Relaxed point defects in CaNi2Ge3 (I4/mmm)

Each is one defect in a periodic cell, named by the atoms that it adds and removes. Nearby atoms may have rearranged, and its site needn't be the most stable one. Unless it was free, the lattice is the bulk crystal's, which may come from another functional.

Ga in place of one Ca atom (Ca17GaGe54Ni36), relaxed in r2SCAN:
108
Lattice="12.3036 0 0 -6.1518 -6.1518 11.9104 0 -24.6072 23.8208" pbc="T T T"
Ni 2.08 -2.08 2.324
Ni 10.224 -2.08 2.324
Ni 6.152 -2.036 2.379
Ni 2.056 -4.093 5.944
Ni 6.152 -4.117 5.946
Ni 10.247 -4.093 5.944
Ge 0 -4.077 7.132
Ge 4.099 -4.099 7.152
Ge 8.204 -4.099 7.152
Ca -2.049 -6.152 8.278
Ca 2.049 -6.152 8.278
Ca 6.152 -6.152 8.322
Ni 0 -8.204 9.526
Ni 4.11 -8.194 9.542
Ni 8.194 -8.194 9.542
Ge 4.117 -10.251 10.66
Ge 8.186 -10.251 10.66
Ge 0 -10.245 10.681
Ge -2.053 -8.186 10.66
Ge 2.053 -8.186 10.66
Ge 6.152 -8.234 10.695
Ge -4.07 -6.152 10.695
Ge 0 -6.152 10.658
Ge 4.07 -6.152 10.695
Ge 2.069 -12.304 13.146
Ge 6.152 -12.304 13.13
Ge 10.234 -12.304 13.146
Ge 4.081 -10.275 13.129
Ge 8.222 -10.275 13.129
Ge 0 -10.234 13.146
Ge -2.029 -8.222 13.129
Ge 2.029 -8.222 13.129
Ge 6.152 -8.087 13.182
Ni 0 -12.304 14.243
Ni 4.116 -12.304 14.29
Ni 8.188 -12.304 14.29
Ca 2.051 -14.354 15.512
Ca 6.152 -14.369 15.5
Ca 10.253 -14.354 15.512
Ca -2.051 -10.253 15.512
Ca 2.051 -10.253 15.512
Ca 6.152 -10.238 15.5
Ge 4.097 -16.401 16.618
Ge 8.206 -16.401 16.618
Ge 0 -12.304 16.632
Ge 0 -16.402 16.673
Ge -4.098 -12.304 16.673
Ge 4.098 -12.304 16.673
Ni 6.152 -16.446 17.836
Ni 2.059 -16.399 17.854
Ni 10.244 -16.399 17.854
Ni 4.096 -14.363 17.854
Ni 8.208 -14.363 17.854
Ni 0 -14.339 17.856
Ni -2.035 -12.304 17.856
Ni 2.035 -12.304 17.856
Ni 6.152 -12.304 17.864
Ge 2.074 -18.455 19.042
Ge 10.229 -18.455 19.042
Ge 6.152 -14.378 19.042
Ge -2.053 -14.356 19.062
Ge 2.053 -14.356 19.062
Ge 6.152 -18.455 19.199
Ca 0 -20.504 20.188
Ca 4.104 -20.503 20.202
Ca 8.199 -20.503 20.202
Ca -4.104 -16.408 20.202
Ca 0 -16.407 20.188
Ca 4.104 -16.408 20.202
Ni -2.052 -18.455 21.436
Ni 2.052 -18.455 21.436
Ni 6.152 -18.455 21.516
Ge 4.099 -22.573 22.571
Ge 8.204 -22.573 22.571
Ge 0 -22.525 22.605
Ge -2.034 -20.508 22.571
Ge 2.034 -20.508 22.571
Ge 6.152 -20.514 22.592
Ge -4.093 -18.455 22.592
Ge 0 -18.455 22.568
Ge 4.093 -18.455 22.592
Ge 6.152 -24.607 25.041
Ge 4.123 -22.537 25.039
Ge 8.181 -22.537 25.039
Ge -2.07 -20.484 25.039
Ge 2.07 -20.484 25.039
Ge 1.935 -24.607 25.092
Ge 10.368 -24.607 25.092
Ge 0 -22.672 25.092
Ge 6.152 -20.525 25.057
Ni -2.08 -22.527 26.145
Ni 2.08 -22.527 26.145
Ni 6.152 -22.571 26.2
Ca 4.086 -24.607 27.411
Ca 8.217 -24.607 27.411
Ga 0 -24.607 28.305
Ge -2.055 -26.662 28.528
Ge 2.055 -26.662 28.528
Ge 6.152 -26.661 28.583
Ni 0 -26.617 29.747
Ni -2.01 -24.607 29.747
Ni 2.01 -24.607 29.747
Ni 4.093 -26.663 29.764
Ni 8.211 -26.663 29.764
Ni 6.152 -24.607 29.775
Ni 0 -28.707 33.347
Ni -4.11 -28.717 33.363
Ni 4.11 -28.717 33.363

Ga in place of one Ni atom (Ca18GaGe54Ni35), relaxed in r2SCAN:
108
Lattice="12.3036 0 0 -6.1518 -6.1518 11.9104 0 -24.6072 23.8208" pbc="T T T"
Ni 2.048 -2.054 2.365
Ni 10.256 -2.054 2.365
Ni 6.152 -2.049 2.365
Ni 2.05 -4.101 5.946
Ni 10.253 -4.101 5.946
Ni 4.11 -6.143 5.955
Ni 8.194 -6.143 5.955
Ni 6.152 -4.101 5.955
Ge 0 -4.101 7.144
Ge 4.1 -4.101 7.158
Ge 8.204 -4.101 7.158
Ca 6.152 -6.155 8.299
Ca -2.06 -6.146 8.303
Ca 2.06 -6.146 8.303
Ni 4.104 -8.205 9.545
Ni 8.199 -8.205 9.545
Ni 0 -8.192 9.597
Ge 0 -10.253 10.693
Ge 4.099 -10.253 10.676
Ge 8.204 -10.253 10.676
Ge -2.059 -8.2 10.685
Ge 2.059 -8.2 10.685
Ge 6.152 -8.207 10.675
Ge -4.102 -6.156 10.668
Ge 4.102 -6.156 10.668
Ge 0 -6.137 10.686
Ge 6.152 -12.306 13.145
Ge 4.106 -10.253 13.146
Ge 8.198 -10.253 13.146
Ge 6.152 -8.2 13.145
Ge 2.055 -12.303 13.152
Ge 10.248 -12.303 13.152
Ge 0 -10.253 13.158
Ge -2.055 -8.203 13.152
Ge 2.055 -8.203 13.152
Ni 0 -12.305 14.275
Ni 4.104 -12.301 14.276
Ni 8.199 -12.301 14.276
Ca 6.152 -14.363 15.5
Ca 2.045 -14.345 15.518
Ca 10.258 -14.345 15.518
Ca -2.054 -10.253 15.521
Ca 2.054 -10.253 15.521
Ca 6.152 -10.253 15.519
Ge 4.015 -16.405 16.569
Ge 8.289 -16.405 16.569
Ge 0 -16.405 16.677
Ge -4.1 -12.312 16.662
Ge 0 -12.305 16.662
Ge 4.1 -12.312 16.662
Ni 0 -18.455 17.875
Ni -2.055 -16.405 17.873
Ni 2.055 -16.405 17.873
Ga 6.152 -16.405 17.866
Ni 0 -14.355 17.875
Ni -4.092 -14.345 17.866
Ni 4.092 -14.345 17.866
Ni 6.152 -12.308 17.858
Ge 2.059 -18.456 19.069
Ge 10.245 -18.456 19.069
Ge -2.059 -14.353 19.069
Ge 2.059 -14.353 19.069
Ge 6.152 -18.542 19.162
Ge 6.152 -14.268 19.162
Ca 0 -20.502 20.21
Ca 4.092 -20.511 20.213
Ca 8.211 -20.511 20.213
Ca -4.11 -16.405 20.231
Ca 0 -16.405 20.212
Ca 4.11 -16.405 20.231
Ni -2.048 -18.452 21.456
Ni 2.048 -18.452 21.456
Ni 6.152 -18.466 21.508
Ge 0 -22.557 22.573
Ge 4.107 -22.557 22.577
Ge 8.196 -22.557 22.577
Ge -2.05 -20.501 22.579
Ge 2.05 -20.501 22.579
Ge 6.152 -20.52 22.596
Ge -4.093 -18.457 22.596
Ge 0 -18.451 22.586
Ge 4.093 -18.457 22.596
Ge 2.053 -24.616 25.046
Ge 10.251 -24.616 25.046
Ge 0 -22.557 25.039
Ge 4.116 -22.557 25.045
Ge 8.188 -22.557 25.045
Ge -2.053 -20.497 25.046
Ge 2.053 -20.497 25.046
Ge 6.152 -24.601 25.065
Ge 6.152 -20.512 25.065
Ni -2.061 -22.557 26.134
Ni 2.061 -22.557 26.134
Ni 6.152 -22.557 26.198
Ca 0 -24.599 27.41
Ca 4.107 -24.616 27.429
Ca 8.197 -24.616 27.429
Ge 6.152 -26.656 28.573
Ge -2.052 -26.649 28.573
Ge 2.052 -26.649 28.573
Ni 0 -26.653 29.768
Ni 4.11 -26.666 29.776
Ni 8.194 -26.666 29.776
Ni -2.06 -24.616 29.776
Ni 2.06 -24.616 29.776
Ni -4.1 -28.708 33.367
Ni 0 -28.708 33.354
Ni 4.1 -28.708 33.367

Ga in place of one Ge atom (Ca18GaGe53Ni36), relaxed in r2SCAN:
108
Lattice="12.3036 0 0 -6.1518 -6.1518 11.9104 0 -24.6072 23.8208" pbc="T T T"
Ni 2.055 -2.048 2.365
Ni 6.154 -2.049 2.361
Ni 10.253 -2.05 2.366
Ni -2.046 -4.1 5.95
Ni 2.051 -4.1 5.95
Ni 6.154 -4.099 5.949
Ge 4.101 -4.1 7.145
Ge 8.206 -4.1 7.145
Ge 0.002 -4.1 7.151
Ca -2.049 -6.15 8.3
Ca 2.053 -6.151 8.3
Ca 6.154 -6.147 8.296
Ni 0.002 -8.203 9.546
Ni 4.105 -8.198 9.546
Ni 8.203 -8.199 9.546
Ge 0.004 -10.251 10.679
Ge 4.098 -10.252 10.676
Ge 8.208 -10.252 10.676
Ge -2.05 -8.197 10.674
Ge 2.055 -8.2 10.674
Ge 6.154 -8.197 10.678
Ge -4.104 -6.146 10.681
Ge 0.001 -6.148 10.673
Ge 4.109 -6.145 10.682
Ge 2.057 -12.32 13.143
Ge 6.154 -12.303 13.149
Ge 10.251 -12.318 13.143
Ge 0 -10.253 13.146
Ge 4.113 -10.251 13.144
Ge 8.198 -10.251 13.145
Ge -2.054 -8.185 13.144
Ge 2.059 -8.182 13.143
Ge 6.154 -8.203 13.148
Ni 0.003 -12.303 14.273
Ni 4.1 -12.302 14.276
Ni 8.208 -12.302 14.275
Ca 2.05 -14.352 15.524
Ca 6.154 -14.36 15.528
Ca 10.259 -14.352 15.524
Ca -2.048 -10.251 15.515
Ca 2.052 -10.251 15.515
Ca 6.154 -10.252 15.52
Ge 0.003 -16.404 16.668
Ge 4.101 -16.403 16.681
Ge 8.209 -16.403 16.683
Ge -4.099 -12.302 16.663
Ge 0.002 -12.303 16.664
Ge 4.104 -12.303 16.664
Ni 0.002 -18.455 17.866
Ni 4.103 -18.457 17.871
Ni 8.205 -18.458 17.871
Ni -2.042 -16.404 17.872
Ni 2.049 -16.403 17.872
Ni 6.155 -16.404 17.876
Ni 0.002 -14.352 17.867
Ni -4.098 -14.348 17.871
Ni 4.103 -14.35 17.871
Ni -6.149 -12.303 17.864
Ni -2.049 -12.303 17.863
Ni 2.053 -12.303 17.863
Ge 2.051 -18.455 19.067
Ge 6.154 -18.457 19.068
Ge 10.257 -18.456 19.067
Ge -2.047 -14.351 19.067
Ge 2.051 -14.352 19.067
Ge 6.154 -14.35 19.068
Ca 0.002 -20.509 20.208
Ca 4.103 -20.505 20.209
Ca 8.204 -20.505 20.21
Ca -4.098 -16.404 20.212
Ca 0.002 -16.403 20.215
Ca 4.102 -16.404 20.213
Ni -2.046 -18.458 21.456
Ni 2.05 -18.457 21.455
Ni 6.154 -18.451 21.457
Ge 0.002 -22.557 22.575
Ge 4.104 -22.555 22.583
Ge 8.205 -22.555 22.582
Ge -2.046 -20.51 22.592
Ge 2.051 -20.509 22.592
Ge 6.153 -20.507 22.583
Ge -4.096 -18.456 22.584
Ge 0.002 -18.457 22.589
Ge 4.1 -18.459 22.584
Ga 0.003 -22.554 25.03
Ge 2.039 -24.586 25.069
Ge 6.156 -24.603 25.053
Ge 10.269 -24.588 25.07
Ge 4.104 -22.556 25.054
Ge 8.204 -22.556 25.053
Ge -2.032 -20.523 25.07
Ge 2.037 -20.524 25.069
Ge 6.155 -20.507 25.053
Ni -2.073 -22.555 26.219
Ni 2.078 -22.555 26.22
Ni 6.154 -22.555 26.188
Ca 0.002 -24.599 27.438
Ca 4.107 -24.606 27.434
Ca 8.202 -24.606 27.435
Ge -2.048 -26.656 28.575
Ge 2.053 -26.657 28.574
Ge 6.154 -26.656 28.573
Ni -4.1 -26.655 29.773
Ni 0.003 -26.657 29.775
Ni 4.103 -26.655 29.773
Ni -4.093 -28.707 33.351
Ni 0.003 -28.708 33.359
Ni 4.098 -28.707 33.351
